Relaxed crystal structures

Cs6GaSb3 (P21/m), relaxed in HSE06+D3:
{"group": "P2_1/m", "cell": {"a": 10.586, "b": 6.366, "c": 12.431, "beta": 101.31}, "sites": [["Ga", "2e", 0.174, 0.25, 0.2787], ["Sb", "2e", 0.3105, 0.25, 0.1222], ["Sb", "2e", 0.9245, 0.25, 0.2319], ["Sb", "2e", 0.288, 0.25, 0.4839], ["Cs", "2e", 0.3777, 0.75, 0.3241], ["Cs", "2e", 0.0425, 0.75, 0.0793], ["Cs", "2e", 0.0519, 0.75, 0.4443], ["Cs", "2e", 0.3719, 0.75, 0.9833], ["Cs", "2e", 0.737, 0.75, 0.2142], ["Cs", "2e", 0.4014, 0.75, 0.6354]]}

Cs6GaSb3 (P63/mmc), relaxed in HSE06+D3:
{"group": "P6_3/mmc", "cell": {"a": 12.274, "c": 6.362}, "sites": [["Cs", "6h", 0.5475, 0.095, 0.25], ["Cs", "6h", 0.8756, 0.7512, 0.25], ["Ga", "2c", "1/3", "2/3", 0.25], ["Sb", "6h", 0.2107, 0.4214, 0.25]]}

GaSbI6 (R-3), relaxed in HSE06+D3:
{"group": "R-3", "cell": {"a": 7.276, "c": 41.567}, "sites": [["Ga", "6c", 0, 0, 0.126], ["Sb", "6c", 0, 0, 0.3334], ["I", "18f", 0.3337, 0.0004, 0.0423], ["I", "18f", 0.3369, 0.3406, 0.1241]]}

Cs3Ga2Sb3 (P-62m), relaxed in r2SCAN+rVV10:
{"group": "P-62m", "cell": {"a": 8.04, "c": 5.796}, "sites": [["Ga", "2c", "1/3", "2/3", 0], ["Sb", "3f", 0.3458, 0, 0], ["Cs", "3g", 0.6961, 0, 0.5]]}

Cs3K3GaSb3 (P63/mmc), relaxed in HSE06+D3:
{"group": "P6_3/mmc", "cell": {"a": 11.743, "c": 6.327}, "sites": [["Cs", "6h", 0.5482, 0.0964, 0.25], ["K", "6h", 0.8711, 0.7422, 0.25], ["Ga", "2c", "1/3", "2/3", 0.25], ["Sb", "6h", 0.2041, 0.4082, 0.25]]}

Cs3AgZnGaSb3 (P-6), relaxed in HSE06+D3:
{"group": "P-6", "cell": {"a": 7.911, "c": 5.81}, "sites": [["Ag", "1a", 0, 0, 0], ["Ga", "1c", "1/3", "2/3", 0], ["Zn", "1e", "2/3", "1/3", 0], ["Sb", "3j", 0.3438, 0.9981, 0], ["Cs", "3k", 0.6824, 0.0049, 0.5]]}

Cs3AgZnGaSb3 (P-6), relaxed in r2SCAN+rVV10:
{"group": "P-6", "cell": {"a": 7.976, "c": 5.929}, "sites": [["Ag", "1a", 0, 0, 0], ["Ga", "1c", "1/3", "2/3", 0], ["Zn", "1e", "2/3", "1/3", 0], ["Sb", "3j", 0.3443, 0.9991, 0], ["Cs", "3k", 0.6841, 0.0048, 0.5]]}

LaGaSb2 (C2221), relaxed in HSE06+D3:
{"group": "C222_1", "cell": {"a": 4.277, "b": 22.586, "c": 4.308}, "sites": [["La", "4b", 0, 0.1364, 0.25], ["Ga", "4a", 0.1555, 0, 0], ["Sb", "4b", 0, 0.4115, 0.25], ["Sb", "4b", 0, 0.7502, 0.25]]}

Cs3PtGa2Sb3 (P-62m), relaxed in HSE06+D3:
{"group": "P-62m", "cell": {"a": 7.775, "c": 5.877}, "sites": [["Pt", "1a", 0, 0, 0], ["Ga", "2c", "1/3", "2/3", 0], ["Sb", "3f", 0.332, 0, 0], ["Cs", "3g", 0.6887, 0, 0.5]]}

Cs3LiZnGaSb3 (P-6), relaxed in r2SCAN+rVV10:
{"group": "P-6", "cell": {"a": 7.988, "c": 5.95}, "sites": [["Li", "1a", 0, 0, 0], ["Ga", "1c", "1/3", "2/3", 0], ["Zn", "1e", "2/3", "1/3", 0], ["Sb", "3j", 0.342, 0.9983, 0], ["Cs", "3k", 0.6752, 0.0057, 0.5]]}

Cs3LiZnGaSb3 (P-6), relaxed in HSE06+D3:
{"group": "P-6", "cell": {"a": 7.888, "c": 5.827}, "sites": [["Li", "1a", 0, 0, 0], ["Ga", "1c", "1/3", "2/3", 0], ["Zn", "1e", "2/3", "1/3", 0], ["Sb", "3j", 0.3383, 0.9974, 0], ["Cs", "3k", 0.6773, 0.0055, 0.5]]}

Cs3AgZnGaSb3 (P21/m), no spin, relaxed in HSE06+D3:
{"group": "P2_1/m", "cell": {"a": 7.923, "b": 11.649, "c": 7.922, "beta": 120}, "sites": [["Ag", "2e", 0.3329, 0.25, 0], ["Ga", "2e", 0.6663, 0.25, 0.6657], ["Zn", "2e", 0.0006, 0.25, 0.3337], ["Sb", "2e", 0.6761, 0.25, 0.9981], ["Sb", "2e", 0.3347, 0.25, 0.3442], ["Sb", "2e", 0.9887, 0.25, 0.657], ["Cs", "2a", 0, 0, 0], ["Cs", "4f", 0.3362, 0, 0.6809]]}

Cs3AgZnGaSb3 (Pmn21), relaxed in HSE06+D3:
{"group": "Pmn2_1", "cell": {"a": 4.632, "b": 8.598, "c": 14.151}, "sites": [["Ag", "2a", 0, -0.021, 0], ["Zn", "2a", 0, -0.0002, 0.3661], ["Ga", "2a", 0, 0.0272, 0.6772], ["Sb", "2a", 0, 0.1501, 0.1914], ["Sb", "2a", 0, 0.2029, 0.5193], ["Sb", "2a", 0, 0.1825, 0.8447], ["Cs", "2a", 0, 0.633, 0.185], ["Cs", "2a", 0, 0.6619, 0.5218], ["Cs", "2a", 0, 0.6456, 0.8452]]}

Cs3AgZnGaSb3 (P-62c), relaxed in HSE06+D3:
{"group": "P-62c", "cell": {"a": 7.911, "c": 11.624}, "sites": [["Ag", "2b", 0, 0, 0.25], ["Ga", "2c", "1/3", "2/3", 0.25], ["Zn", "2d", "2/3", "1/3", 0.25], ["Sb", "6h", 0.344, 0.9984, 0.25], ["Cs", "6g", 0.68, 0, 0]]}
